Relaxed structures: GaAs0.5625Sb0.4375/In0.125Al0.875As0.625Sb0.375 on InP(110)

Each layer is strained to the substrate's lattice, and an alloy is one quasirandom cell.

Bulk In0.125Al0.875As0.625Sb0.375, strained in its (110) plane (14 Al, 10 As, 2 In and 6 Sb atoms), relaxed in r2SCAN+rVV10:
32
Lattice="8.3226 0 0 0 11.77 0 0 0 8.3565" pbc="T T T"
Al 0.012 5.737 0.947
Al 0.105 0.096 1.023
Al 4.051 0.096 1.026
As 1.988 4.264 1.017
As 6.342 4.268 1.009
In 4.162 5.737 0.968
As 2.066 10.391 0.985
Sb 6.252 10.379 1.005
Al 6.264 2.843 3.018
Al 2.037 9.004 2.999
As 0.03 1.485 3.097
As 4.125 1.53 3.094
Al 2.048 2.937 3.126
Sb 0.05 7.281 3.104
Sb 4.126 7.462 3.101
Al 6.296 8.879 3.14
Al 0.007 0.201 5.236
Al 4.152 0.204 5.234
Sb 6.317 4.288 5.242
As 1.982 4.257 5.253
Al 0.118 5.849 5.336
In 4.043 5.857 5.319
Sb 2.07 10.367 5.255
Sb 6.252 10.379 5.277
As 0.03 1.491 7.343
As 4.124 1.529 7.346
Al 2.052 2.902 7.32
Al 6.277 8.697 7.326
Al 6.26 2.803 7.413
As 0.044 7.293 7.358
As 4.132 7.465 7.365
Al 2.057 8.812 7.421

A superlattice of the two layers (28 Al, 38 As, 32 Ga, 4 In and 26 Sb atoms), relaxed in r2SCAN:
128
Lattice="8.3226 0 0 0 11.77 0 0 0 33.2263" pbc="T T T"
Ga 0.104 0.019 1.019
Ga 4.064 0.013 1.02
As 2.083 4.424 1.005
As 6.242 4.424 1.007
Ga 0.008 5.829 1.022
As 2.074 10.294 1.021
Sb 6.255 10.289 1.024
Ga 4.157 5.824 1.056
Ga 6.239 2.884 2.938
As 0.033 1.545 2.957
As 4.134 1.529 2.997
Ga 2.089 2.969 3.02
As 0.032 7.307 3.01
As 4.127 7.308 3.014
Ga 2.089 8.76 2.965
Ga 6.232 8.652 3.061
Ga 0 0.123 4.956
Ga 0.113 5.853 5.007
Ga 4.051 5.882 4.996
Ga 4.155 0.202 5.094
As 2.101 4.388 5.063
Sb 6.225 4.398 5.081
Sb 6.223 10.347 5.063
Sb 2.094 10.35 5.074
Sb 0.018 1.522 7.183
As 4.12 1.54 7.219
Ga 2.153 3.056 7.183
Sb 0.039 7.321 7.193
Sb 4.124 7.332 7.184
Ga 6.247 8.841 7.177
Ga 6.144 2.966 7.294
Ga 2.077 8.955 7.298
Ga 0.104 0.015 9.339
Ga 4.063 0.089 9.279
As 2.095 4.398 9.282
As 6.222 4.396 9.296
Ga 0.004 5.768 9.321
Ga 4.155 5.787 9.309
As 2.097 10.346 9.312
Sb 6.231 10.333 9.3
Ga 6.233 2.878 11.23
As 4.127 7.311 11.222
Ga 2.096 8.751 11.21
As 4.131 1.54 11.295
As 0.027 1.553 11.257
Ga 2.087 2.963 11.305
As 0.032 7.304 11.266
Ga 6.226 8.644 11.302
Ga 8.321 0.092 13.217
Ga 4.048 5.911 13.215
As 2.099 4.417 13.331
Ga 0.113 5.886 13.285
Sb 2.087 10.33 13.334
Sb 6.228 10.325 13.323
Ga 4.153 0.172 13.366
Sb 6.223 4.432 13.355
Sb 0.02 1.49 15.432
Ga 2.139 3.017 15.411
Sb 4.122 7.398 15.368
As 4.119 1.536 15.472
Ga 6.16 2.924 15.518
Sb 0.041 7.31 15.505
Ga 6.266 8.864 15.476
Ga 2.06 8.979 15.588
Al 4.054 0.169 17.579
As 2.007 4.216 17.587
As 6.318 4.22 17.592
Al 0.009 5.641 17.576
In 4.161 5.696 17.553
As 2.098 10.439 17.578
Sb 6.228 10.42 17.572
Al 0.109 0.079 17.678
Al 6.261 2.813 19.599
Al 2.047 8.994 19.55
As 0.028 1.476 19.721
As 4.125 1.525 19.684
Al 2.051 2.913 19.703
Sb 0.054 7.275 19.668
Sb 4.127 7.454 19.655
Al 6.293 8.868 19.676
Al 0.008 0.176 21.836
Al 4.152 0.176 21.802
As 1.98 4.257 21.815
Sb 6.324 4.29 21.802
Sb 2.069 10.342 21.819
Sb 6.254 10.353 21.829
Al 0.122 5.851 21.907
In 4.045 5.852 21.884
As 0.031 1.485 23.923
As 4.126 1.518 23.901
Al 2.055 2.895 23.879
As 0.045 7.284 23.929
As 4.132 7.446 23.944
Al 6.274 8.68 23.883
Al 6.26 2.798 23.97
Al 2.061 8.795 23.988
Al 0.106 0.076 25.946
Al 4.053 0.083 25.934
As 1.99 4.257 25.932
As 6.343 4.26 25.924
Al 0.013 5.727 25.868
In 4.164 5.735 25.923
As 2.07 10.377 25.902
Sb 6.251 10.364 25.913
Al 6.269 2.822 27.919
Al 2.038 9 27.922
As 0.031 1.464 28.015
As 4.126 1.52 27.994
Al 2.047 2.918 28.028
Sb 0.053 7.274 28.023
Sb 4.126 7.454 28.071
Al 6.298 8.873 28.053
Al 4.153 0.211 30.138
Sb 6.324 4.264 30.137
Al 0.008 0.21 30.171
As 1.984 4.234 30.151
Al 0.122 5.822 30.244
Sb 2.075 10.369 30.174
Sb 6.249 10.38 30.185
In 4.048 5.827 30.286
Al 2.066 2.93 32.246
As 0.045 7.293 32.236
Al 6.264 8.654 32.196
As 0.027 1.515 32.276
As 4.128 1.525 32.257
Al 6.248 2.84 32.345
Al 2.075 8.771 32.308
As 4.136 7.381 32.381
